Relaxed structures: amorphous As17Se40Te23S20

A learned potential made each cell by melting and quenching, and DFT then relaxed it at 0 K.

A cell of the glass, with its volume free (As16S19Se38Te22), relaxed in r2SCAN+rVV10:
95
Lattice="14.2413 0 0 0 14.2413 0 0 0 14.2413" pbc="T T T"
Se 1.626 0.535 0.022
As 6.656 9.468 0.04
Te 12.922 12.838 0.054
As 7.075 2.856 0.326
S 5.432 1.243 0.493
S 6.446 11.728 0.557
Se 8.535 1.284 1.372
S 1.328 10.09 1.422
S 10.979 5.952 1.526
Se 12.383 0.469 1.598
Se 5 8.752 1.614
Se 1.089 3.474 1.714
Te 3.338 11.174 1.833
As 0.558 1.137 2.045
Se 10.121 2.833 2.12
As 9.329 10.929 2.227
Te 4.301 4.981 2.411
Te 6.503 6.611 2.537
Te 0.351 7.248 2.49
As 11.307 8.022 2.554
S 9.161 8.693 2.718
Te 13.026 10.873 2.764
Se 7.365 11.398 3.536
Te 8.872 4.625 3.617
Te 14.032 4.806 3.577
Se 3.639 1.214 3.808
Se 5.331 13.807 3.816
Se 10.85 11.766 3.886
Te 2.483 8.176 4.191
Te 0.709 12.461 4.22
Se 7.078 3.108 4.596
As 8.175 0.951 4.66
Se 3.839 4.495 4.824
S 11.061 7.673 4.825
Te 12.957 1.641 5.118
Se 7.502 6.878 5.6
S 6.393 0.034 5.7
Se 12.86 6.726 5.726
Se 13.042 13.423 5.658
Se 2.542 6.351 5.836
Se 7.784 10.691 5.768
Te 2.569 0.254 5.987
Te 5.916 9.016 6.107
Se 9.48 1.545 6.595
Te 0.925 2.322 6.702
Se 12.071 4.792 6.84
Se 4.377 11.437 6.767
Se 10.167 13.601 7.071
Se 13.15 10.344 7.497
As 2.334 10.575 7.525
Se 8.832 7.035 7.575
Se 4.028 3.501 7.857
Se 8.765 4.831 8.266
Te 5.106 5.701 8.621
S 1.652 12.523 8.587
Se 10.143 10.302 8.696
As 13.632 12.405 8.68
Se 7.224 12.241 8.964
Se 5.003 0.522 9.076
As 12.535 5.72 9.086
S 3.279 9.381 9.256
Se 0.498 4.736 9.424
As 9.391 13.324 9.375
Se 8.915 1.416 9.719
S 7.057 4.825 9.7
As 12.219 9.571 9.677
As 4.206 2.488 10.083
Se 1.47 8.536 10.193
S 11.563 4.153 10.348
As 13.529 2.911 10.511
Se 1.955 1.579 10.672
Te 8.546 10.198 10.738
S 13.184 11.352 10.718
Te 6.08 13.487 11.181
Te 3.161 5.522 11.51
Se 6.519 7.499 11.573
Te 12.055 14.075 11.828
As 8.922 1.026 12.096
S 10.591 7.045 12.178
S 5.454 9.299 12.34
Se 10.439 9.286 12.293
S 7.679 2.885 12.4
S 1.662 11.583 12.382
As 1.785 9.317 12.505
S 11.038 1.823 12.678
S 13.924 3.371 12.703
Se 5.408 5.705 12.729
Se 4.557 1.09 12.752
As 1.844 2.647 12.851
Se 13.893 6.511 13.032
Se 13.714 8.905 13.096
Te 3.833 11.96 13.386
S 7.577 12.688 13.43
Te 1.997 6.218 13.996
Te 9.326 6.24 14.038

A cell of the glass, with its volume free (As18S20Se41Te23), relaxed in r2SCAN+rVV10:
102
Lattice="14.3797 0 0 0 14.3797 0 0 0 14.3797" pbc="T T T"
S 13.707 0.594 0.143
As 0.194 4.085 0.056
S 1.999 2.743 0.218
Se 5.529 3.365 0.227
Te 10.951 8.236 0.196
Se 11.78 12.044 0.534
Se 8.485 7.778 0.818
S 4.365 5.068 0.922
S 4.876 14.009 0.944
Se 3.419 8.269 1.192
Se 9.519 12.139 1.194
Se 4.829 10.171 1.256
As 1.117 1.136 1.533
S 0.655 5.723 1.579
As 12.638 13.986 1.85
Se 11.664 4.305 1.899
S 10.739 0.861 1.983
Se 6.749 14.27 2.129
Se 7.886 5.075 2.278
Se 12.975 6.066 2.517
Te 5.706 6.089 2.784
Se 14.16 9.092 2.86
Se 1.784 12.294 2.917
S 14.298 2.298 3.005
Te 8.115 8.809 3.132
As 11.963 10.119 3.273
Te 4.005 11.139 3.542
Se 9.562 12.112 3.553
As 9.866 0.168 3.955
Te 8.015 2.753 3.953
Te 3.722 1.674 4.089
S 5.883 14.041 4.082
Te 10.116 7.248 4.377
S 12.96 11.821 4.379
Te 1.691 3.572 4.483
Se 3.29 8.911 4.49
As 0.596 10.717 4.459
Se 9.939 3.663 5.107
S 11.698 0.598 5.243
S 11.275 9.16 5.277
As 5.494 4.132 5.511
Se 7.152 5.996 5.815
Se 3.474 5.282 5.902
Te 12.625 5.289 5.898
Te 0.43 6.89 6.013
Te 0.735 14.016 6.022
Se 6.164 11.253 6.073
Te 3.387 0.003 6.326
Se 7.525 9.375 6.341
Se 9.1 13.065 6.589
Te 7.284 1.128 6.837
As 5.981 7.625 7.082
Te 13.798 9.332 7.146
Te 3.36 10.391 7.215
As 10.869 0.103 7.284
S 5.722 2.96 7.478
Se 9.368 2.17 7.768
Te 14.298 1.198 8.277
As 9.45 5.346 8.331
Se 1.863 2.743 8.399
Se 11.878 5.101 8.4
Se 12.731 11.971 8.418
As 6.144 12.453 8.369
S 1.421 9.501 8.49
S 9.095 7.551 8.682
S 3.956 12.251 8.894
S 7.109 7.234 9.083
Te 10.476 11.284 9.149
Se 0.462 6.046 9.312
Se 2.748 5.675 9.47
Se 7.093 10.629 9.641
As 3.496 1.333 9.758
Se 3.804 7.703 10.093
S 6.103 0.069 10.365
Se 9.609 13.576 10.356
Te 0.758 13.151 10.463
S 9.28 4.638 10.555
Te 6.337 3.838 10.829
As 11.449 2.17 11.025
As 7.72 1.284 11.075
Te 13.004 8.829 11.101
Se 13.816 2.558 11.301
As 13.711 5.006 11.316
S 2.208 0.486 11.41
Se 4.054 2.93 11.529
As 5.598 10.593 11.574
Te 10.568 9.98 11.711
Se 11.398 14.214 11.716
Se 9.707 6.347 11.904
Se 1.856 11.282 11.91
As 4.677 7.005 12.254
Se 6.529 8.534 12.415
S 1.084 5.248 12.667
As 5.534 13.85 13.113
Se 10.663 2.735 13.248
Se 6.893 11.832 13.172
Se 7.098 4.483 13.264
Se 2.957 8.337 13.282
Se 7.423 0.936 13.456
Se 13.848 8.65 13.455
Te 11.386 5.236 13.654
Te 0.61 10.963 14.068

A cell of the glass, with its volume free (As16S20Se39Te23), relaxed in r2SCAN+rVV10:
98
Lattice="14.3133 0 0 0 14.3133 0 0 0 14.3133" pbc="T T T"
S 12.914 4.912 0.108
As 3.532 4.394 0.239
As 12.663 10.253 0.368
Se 3.666 1.926 0.473
As 5.847 6.807 0.575
As 8.991 0.795 1.1
As 9.924 3.93 1.105
Se 2.383 12.64 1.239
Te 8.575 9.984 1.288
Se 0.385 4.705 1.367
Se 14.205 1.261 1.929
S 8.186 2.722 1.965
Te 0.921 7.253 2.022
Te 0.008 13.018 2.068
As 3.099 10.448 2.471
Se 4.796 1.918 2.556
As 11.758 7.405 2.605
Se 11.637 9.873 2.579
S 5.656 5.979 2.692
Se 6.96 13.659 2.746
Se 10.637 14.181 2.698
Se 11.132 3.992 3.266
Te 8.917 12.309 3.302
Se 7.387 9.473 3.408
S 1.29 9.764 3.386
Se 9.244 5.325 3.808
S 13.572 7.121 3.868
Te 4.847 7.766 4.094
Te 3.149 0.817 4.156
Se 4.152 11.851 4.167
Te 13.828 2.125 4.315
S 10.261 7.231 4.338
Te 2.61 6.271 4.847
Se 1.865 2.869 4.969
Te 7.059 2.149 5.419
Te 12.385 13.303 5.447
Se 13.109 10.226 5.574
As 4.156 10.487 6.129
Se 12.187 5.423 6.234
Se 11.074 1.051 6.407
S 6.369 10.918 6.358
As 1.237 12.451 6.353
Se 6.01 4.241 6.549
Te 7.999 7.797 6.528
S 11.182 9.893 6.522
Te 5.559 0.188 6.57
Te 10.086 12.103 6.877
Se 13.895 4.1 7.006
Se 3.11 5.373 7.213
S 0.514 0.057 7.317
S 0.181 10.639 7.298
Se 10.333 4.914 7.676
Se 3.207 12.077 7.76
Te 0.933 6.432 8.058
Se 9.873 7.164 8.127
S 6.157 7.61 8.149
Se 7.259 13.703 8.449
Se 2.347 0.814 8.467
As 6.667 11.339 8.58
As 5.653 3.144 8.707
Te 10.959 0.48 8.889
Se 8.922 10.638 8.874
Se 8.056 2.657 9.011
S 2.216 8.396 8.978
S 1.424 2.581 9.384
As 7.156 6.106 9.516
Se 12.125 2.471 9.936
Se 12.572 8.834 9.968
S 5.316 4.887 10.075
As 14.187 1.348 10.547
As 0.136 10.25 10.52
Se 4.627 13.743 10.504
Te 3.66 7.878 10.837
Se 13.216 12.332 10.925
S 4.313 10.103 11.128
Se 7.195 7.745 11.316
Te 2.242 13.258 11.343
S 5.19 1.313 11.471
Te 8.561 2.819 11.471
Se 10.031 4.954 11.51
Se 11.111 11.692 11.754
Se 1.288 5.551 12.077
As 12.935 7.762 12.12
Se 7.537 11.429 12.136
As 13.502 4.27 12.32
Se 8.292 13.717 12.326
S 2.893 4.117 12.372
S 0.381 9.134 12.535
Se 0.081 2.125 12.809
Te 8.683 6.475 13.004
Te 2.963 11.179 13.057
Te 6.322 0.559 13.485
S 11.459 8.655 13.625
Se 11.253 12.194 14.019
S 5.742 4.702 14.071
Se 10.757 2.042 14.213
Te 3.44 7.714 14.27
Te 6.328 10.982 14.303

A cell of the glass, with its volume free (As18S20Se41Te23), relaxed in r2SCAN+rVV10:
102
Lattice="14.756 0 0 0 14.756 0 0 0 14.756" pbc="T T T"
Se 0.619 3.576 0.542
Te 3.585 10.216 1.058
Se 11.453 4.298 1.533
S 14.195 6.555 1.45
Se 7.89 6.701 1.477
Se 10.624 0.684 1.604
As 11.922 12.819 1.95
S 0.545 0.289 2.024
Se 2.549 3.589 1.997
Te 5.862 13.766 1.997
Se 2.67 14.145 2.043
Te 6.217 10.433 2.114
Se 13.669 11.031 2.212
As 5.925 5.58 2.278
S 10.509 8.291 2.313
Se 9.709 12.018 2.529
As 12.168 2.189 2.583
As 2.88 7 2.596
S 2.243 9.145 2.796
Se 5.309 1.331 2.943
Te 7.663 2.378 2.891
As 13.311 5.07 2.909
As 9.59 6.462 3.287
As 12.511 8.482 3.419
Se 1.897 12.749 3.846
Se 4.922 7.09 3.884
S 12.505 13.576 4.029
S 1.3 6.266 4.092
Se 1.896 4.098 4.164
Se 6.841 4.399 4.175
As 13.633 11.657 4.513
Se 12.288 6.399 4.672
S 7.378 13.38 4.713
Te 9.251 0.78 4.822
Se 11.128 2.588 4.759
S 4.559 11.007 4.807
As 9.031 11.958 4.881
Se 11.912 10.016 5.224
Se 8.466 7.379 5.314
Se 3.562 12.943 5.424
S 1.148 9.741 5.952
Se 10.64 13.447 6.295
Te 6.102 10.465 6.579
S 9.499 6.027 6.718
Te 2.61 7.978 6.705
Se 8.54 4.064 6.987
Se 4.575 4.637 7.051
Te 3.184 2.508 7.388
As 14.288 10.095 7.527
Se 6.46 1.022 7.648
S 5.916 13.653 7.633
Se 13.239 7.942 7.723
Se 9.986 9.637 8.134
S 9.298 13.286 8.086
Se 1.183 14.619 8.063
Te 4.146 9.5 8.342
As 8.675 0.639 8.647
Te 6.585 4.431 8.635
Se 13.781 0.029 8.754
Se 7.245 7.499 9.13
Se 7.884 9.848 9.13
Te 1.391 3.477 9.233
S 0.654 9.804 9.507
As 5.838 13.157 9.836
As 14.25 7.876 9.932
As 11.521 10.433 9.886
Te 9.343 6.569 10.33
Te 2.259 13.187 10.408
S 4.539 6.487 10.514
Te 13.768 1.833 10.706
Se 7.767 14.428 10.662
Se 4.247 14.751 10.66
Se 11.304 1.474 10.894
S 2.594 6.508 10.933
Se 13.712 4.682 11.2
Se 12.29 8.563 11.201
S 9.867 10.923 11.322
Se 2.59 2.812 11.396
Se 5.266 10.325 11.437
Te 7.827 3.019 11.707
Te 5.815 8.016 12.154
Se 8.381 5.504 12.382
As 11.075 12.453 12.481
As 2.18 4.917 12.606
Te 2.774 11.499 12.702
As 14.112 10.973 12.906
Se 0.108 7.446 13.21
Se 7.595 11.814 13.287
Se 12.881 4.371 13.426
S 4.205 4.895 13.583
Te 11.377 1.071 13.681
S 9.35 13.013 13.887
Te 8.737 2.007 14.015
S 12.123 11.12 14.027
Te 5.113 14.299 14.034
Se 0.775 12.517 14.122
Se 3.517 1.376 14.346
As 12.866 6.649 14.343
Te 4.083 7.244 14.325
S 0.217 9.361 14.276
Te 0.524 1.058 14.547
Te 7.695 9.628 14.685

A cell of the glass, with its volume free (As16S20Se39Te23), relaxed in r2SCAN+rVV10:
98
Lattice="14.279 0 0 0 14.279 0 0 0 14.279" pbc="T T T"
Se 10.711 10.01 0.104
Te 0.075 10.801 0.101
Se 12.891 3.688 0.232
S 2.739 12.934 0.197
S 2.187 3.705 0.535
S 10.74 6.464 0.734
Se 10.039 13.226 0.892
Te 1.849 6.179 1.113
S 13.686 14.237 1.108
Se 9.061 1.065 1.188
Te 1.871 9.175 1.53
Te 4.998 1.636 1.625
Se 5.793 6.699 1.581
As 6.833 12.943 1.6
Te 2.462 0.506 1.747
Se 5.356 11.038 1.771
Te 11.382 8.377 2.032
S 8.815 11.895 2.2
As 12.479 0.024 2.836
Se 8.802 4.392 2.789
Te 10.584 2.436 2.949
Te 7.061 8.313 3.096
As 0.056 2.952 3.338
Se 13.356 6.487 3.35
Se 6.328 14.04 3.633
Se 12.299 11.924 3.654
Se 1.959 12.091 3.718
Te 1.01 9.779 4.13
S 9.797 5.85 4.208
Se 12.692 4.498 4.337
Se 1.938 4.021 4.424
Se 13.991 0.972 4.663
S 4.815 6.263 4.846
As 3.134 1.976 4.894
Se 8.023 6.798 5.013
Te 10.268 12.371 5.129
As 4.059 8.373 5.208
Se 9.449 10.051 5.445
Te 6.427 11.325 5.35
Te 3.923 12.678 5.368
Se 5.302 2.925 5.483
Te 9.237 2.162 5.894
Se 12.204 7.803 6.334
As 3.697 5.521 6.666
S 2.649 7.549 6.793
Se 5.572 9.421 6.875
Te 11.795 2.392 7.02
S 13.493 6.134 6.977
As 13.336 11.187 7.139
Se 2.567 1.603 7.224
Se 11.643 12.888 7.302
Se 0.839 12.809 7.435
Te 2.893 11.196 7.53
S 5.64 0.013 7.661
As 4.883 2.182 7.774
Se 7.886 2.688 8.102
Se 5.661 5.75 8.179
Te 10.289 7.296 8.246
Se 9.767 9.815 8.61
As 7.627 0.371 8.703
Se 10.959 4.091 8.742
S 0.15 3.934 8.968
S 1.872 4.961 9.026
As 12.809 5.645 9.083
Se 12.993 10.48 9.466
Te 14.163 0.275 9.843
Se 1.314 8.134 9.829
S 6.91 11.321 9.794
S 0.81 10.295 10.109
Se 4.664 5.999 10.298
S 6.397 0.592 10.626
As 4.893 12.104 10.623
Se 3.291 4.15 10.66
As 6.514 9.292 10.789
S 4.284 9.882 10.846
Te 2.318 0.693 10.952
Te 9.42 12.362 11.046
Te 9.481 6.59 11.138
Se 9.749 9.811 11.062
S 9.669 1.462 11.157
S 12.865 1.981 11.196
Se 11.37 5.103 11.914
Se 0.881 7.206 11.898
Se 11.855 12.904 11.867
As 7.804 1.005 12.394
S 6.894 3.079 12.476
As 11.377 0.866 12.585
Se 1.558 13.026 12.63
S 5.48 12.596 12.76
Te 0.511 2.926 12.982
Se 12.622 9.475 13.083
Te 3.156 7.202 13.21
Se 6.973 9.555 13.173
As 4.854 10.624 13.715
As 12.598 6.035 13.843
Te 7.267 6.4 13.759
Se 4.184 3.323 13.918
Se 8.134 3.992 14.148

A cell of the glass, with its volume free (As18S20Se41Te23), relaxed in r2SCAN+rVV10:
102
Lattice="14.6355 0 0 0 14.6355 0 0 0 14.6355" pbc="T T T"
Te 14.543 7.204 0.188
As 1.85 3.462 0.546
S 3.609 1.977 0.723
Se 13.4 9.465 0.711
Se 4.677 11.104 0.731
Se 7.431 8.633 0.755
Te 9.789 11.565 1.038
Te 10.99 8.617 1.087
As 5.806 4.147 1.259
Te 1.331 11.988 1.319
Te 10.685 2.725 1.354
Te 5.466 13.474 1.4
Se 8.645 13.943 1.451
As 13.735 13.58 1.622
S 0.386 2.314 1.892
Se 6.879 2.066 2.036
Se 4.076 7.987 2.085
S 7.259 5.611 2.308
As 5.834 9.699 2.329
Te 14.508 5.946 2.543
Se 12.002 5.239 2.816
S 12.501 12.122 2.866
S 2.372 9.081 3.015
Se 11.739 0.977 3.061
Se 4.184 4.467 3.183
As 1.738 2.08 3.705
Te 13.948 10.332 3.71
Te 2.527 13.27 3.696
As 5.882 5.948 4.108
Se 5.716 12.308 4.07
Te 5.636 1.864 4.288
Se 0.645 0.093 4.596
As 10.048 1.212 4.756
Se 9.868 3.627 4.84
As 12.274 3.841 4.787
Se 1.415 8.056 4.753
Te 7.165 14.184 4.899
S 0.796 3.701 5.026
Se 10.725 10.508 5.233
As 11.955 7.334 5.458
S 9.676 7.074 5.737
S 7.376 9.325 5.679
Se 6.559 4.319 5.817
S 14.173 11.374 5.891
Se 11.729 0.753 6.424
S 12.677 5.407 6.381
As 2.504 4.445 6.465
S 3.382 2.377 6.693
As 9.361 9.094 6.696
Se 4.933 8.036 6.779
Se 1.808 9.177 6.829
As 12.307 10.747 7.031
As 6.358 10.754 7.221
Se 5.084 14.154 7.351
S 8.204 12.123 7.549
Se 12.576 8.388 7.554
Te 6.643 6.099 7.841
S 2.981 7.617 7.809
Te 14.486 2.398 8.016
Te 6.572 1.542 8.294
S 9.615 3.881 8.252
Se 1.106 4.618 8.447
Te 10.284 0.759 8.525
As 4.232 2.65 8.826
Se 3.286 14.365 8.89
Se 4.618 5.107 9.032
S 7.79 4.041 9.178
S 6.783 9.768 9.24
Se 11.171 13.1 9.389
As 8.686 11.058 9.485
Se 1.101 11.101 9.672
Se 11.069 3.741 9.882
Te 3.586 10.927 10.075
Se 13.761 1.574 10.245
Te 11.525 6.249 10.43
Se 12.942 9.623 10.71
S 4.005 13.236 10.656
Se 1.912 7.922 11.015
Se 0.813 0.085 11.101
Se 7.78 12.634 11.129
Te 10.124 13.585 11.65
Se 13.467 5.457 11.734
As 0.061 10.855 11.876
Se 5.001 2.992 12.096
Te 10.892 10.106 12.142
Te 2.78 5.85 12.209
Se 7.024 5.928 12.162
S 1.417 9.277 12.74
Te 7.479 3.569 13.122
As 3.94 1.194 13.219
S 0.861 2.997 13.196
Se 10.598 7.827 13.314
As 0.595 0.692 13.402
Te 5.06 6.894 13.434
Se 12.763 0.584 13.544
Te 12.295 3.857 13.612
Se 5.841 14.386 13.588
Se 2.236 12.76 13.809
Se 9.974 4.849 14.077
Se 7.974 10.554 14.139
S 12.883 13.099 14.239
Se 9.414 0.854 14.519
